Relaxed structures: P42/mnm SnO2(100) on P213 RuSi(110)

2 cells of SnO2(100) on 1 of RuSi(110), with [010] along [001]; the film is strained by +3.7% and −1.1% in the plane and −1.4% along its normal. The learned potential PET-MAD placed the film on the substrate, for up to three pairs of terminations. DFT then relaxed up to 6 Å on each side of the interface, with the rest of the substrate held and the rest of the film rigid, and the same atoms of each slab alone.

The interface (32 O, 28 Ru, 28 Si and 16 Sn atoms), relaxed in r2SCAN+rVV10:
104
Lattice="4.7012 0 0 0 6.6485 0 0 0 56" pbc="T T F"
Si 2.843 3.233 7.149
Ru 0.525 2.634 7.672
Si 1.895 0.644 7.821
Ru 4.219 0.105 8.418
Ru 1.905 4.997 8.543
Si 4.315 4.452 9.085
Ru 2.921 2.418 9.359
Si 0.439 1.733 9.886
Si 2.789 6.608 10.335
Si 1.956 3.952 10.927
Ru 0.545 5.855 10.93
Ru 4.146 3.335 11.742
Ru 1.799 1.663 11.817
Si 4.288 1.078 12.59
Ru 2.915 5.785 12.59
Si 0.413 4.986 13.173
Si 2.763 3.324 13.668
Si 1.938 0.584 14.252
Ru 0.565 2.525 14.252
Ru 4.136 0 15.05
Ru 1.786 4.986 15.115
Ru 2.915 2.461 15.914
Si 4.288 4.403 15.914
Si 0.413 1.662 16.498
Si 2.763 0 16.992
Si 1.938 3.908 17.576
Ru 0.565 5.85 17.576
Ru 1.786 1.662 18.439
Ru 4.136 3.324 18.375
Si 4.288 1.078 19.238
Ru 2.915 5.785 19.238
Si 0.413 4.986 19.822
Si 2.763 3.324 20.316
Si 1.938 0.584 20.9
Ru 0.565 2.525 20.9
Ru 4.136 0 21.699
Ru 1.786 4.986 21.764
Ru 2.915 2.461 22.562
Si 4.288 4.403 22.562
Si 0.413 1.662 23.146
Si 2.763 0 23.641
Si 1.938 3.908 24.224
Ru 0.565 5.85 24.224
Ru 4.146 3.337 25.008
Ru 1.789 1.655 25.075
Si 4.288 1.065 25.877
Ru 2.897 5.777 25.889
Si 0.44 5.016 26.484
Si 2.762 3.347 26.909
Ru 0.591 2.521 27.496
Si 1.926 0.528 27.629
Ru 4.132 6.614 28.355
Ru 1.847 4.937 28.458
Si 4.303 4.388 28.946
Ru 3.007 2.479 29.14
Si 0.355 1.603 29.641
O 1.792 5.168 30.64
O 1.589 1.676 30.716
Sn 2.908 0.083 31.365
Sn 2.878 3.547 31.5
O 3.785 1.767 32.315
O 3.862 5.136 32.333
O 1.504 0.118 32.911
O 1.451 3.444 32.9
Sn 0.553 1.766 33.786
Sn 0.575 5.122 33.808
O 4.348 0.119 34.695
O 4.332 3.444 34.664
O 2.001 1.784 35.22
O 2.012 5.103 35.227
Sn 2.908 0.118 36.132
Sn 2.908 3.442 36.132
O 3.796 1.786 37.056
O 3.796 5.11 37.056
O 1.446 0.124 37.552
O 1.446 3.448 37.552
Sn 0.557 1.78 38.475
Sn 0.557 5.104 38.475
O 4.368 0.113 39.398
O 4.368 3.437 39.398
O 2.018 1.775 39.898
O 2.018 5.099 39.898
Sn 2.908 0.118 40.819
Sn 2.908 3.442 40.819
O 3.796 1.786 41.744
O 3.796 5.11 41.744
O 1.446 0.124 42.24
O 1.446 3.448 42.24
Sn 0.557 1.78 43.163
Sn 0.557 5.104 43.163
O 4.359 0.119 44.067
O 4.359 3.443 44.067
O 2.004 1.782 44.597
O 2.004 5.106 44.597
Sn 2.913 0.119 45.5
Sn 2.913 3.443 45.5
O 3.846 1.782 46.384
O 3.846 5.106 46.384
O 1.573 0.12 47.013
O 1.573 3.444 47.013
Sn 0.49 1.782 47.885
Sn 0.49 5.106 47.885
O 4.606 0.119 48.89
O 4.606 3.443 48.89

The strained slab of P42/mnm SnO2(100) alone (32 O and 16 Sn atoms), relaxed in r2SCAN+rVV10:
48
Lattice="4.7012 0 0 0 6.6485 0 0 0 32" pbc="T T F"
O 2.286 1.812 6.767
O 2.286 5.136 6.767
Sn 2.88 0.15 7.77
Sn 2.88 3.474 7.77
O 3.968 1.812 8.637
O 3.968 5.136 8.637
O 1.54 0.15 9.267
O 1.54 3.475 9.266
Sn 0.603 1.812 10.152
Sn 0.603 5.137 10.152
O 4.396 0.15 11.052
O 4.396 3.475 11.053
O 2.051 1.812 11.578
O 2.052 5.136 11.578
Sn 2.951 0.149 12.485
Sn 2.951 3.473 12.485
O 3.838 1.817 13.409
O 3.838 5.141 13.409
O 1.489 0.155 13.905
O 1.489 3.479 13.905
Sn 0.6 1.811 14.828
Sn 0.6 5.136 14.828
O 4.411 0.144 15.751
O 4.411 3.469 15.751
O 2.061 1.806 16.25
O 2.061 5.13 16.25
Sn 2.951 0.149 17.172
Sn 2.951 3.473 17.172
O 3.838 1.817 18.097
O 3.838 5.141 18.097
O 1.489 0.155 18.593
O 1.489 3.479 18.593
Sn 0.6 1.811 19.516
Sn 0.6 5.136 19.516
O 4.401 0.15 20.42
O 4.401 3.474 20.42
O 2.046 1.813 20.95
O 2.046 5.137 20.95
Sn 2.956 0.15 21.853
Sn 2.956 3.475 21.853
O 3.888 1.813 22.737
O 3.888 5.138 22.737
O 1.615 0.151 23.366
O 1.615 3.476 23.366
Sn 0.532 1.813 24.238
Sn 0.532 5.137 24.238
O 4.648 0.15 25.243
O 4.648 3.474 25.243
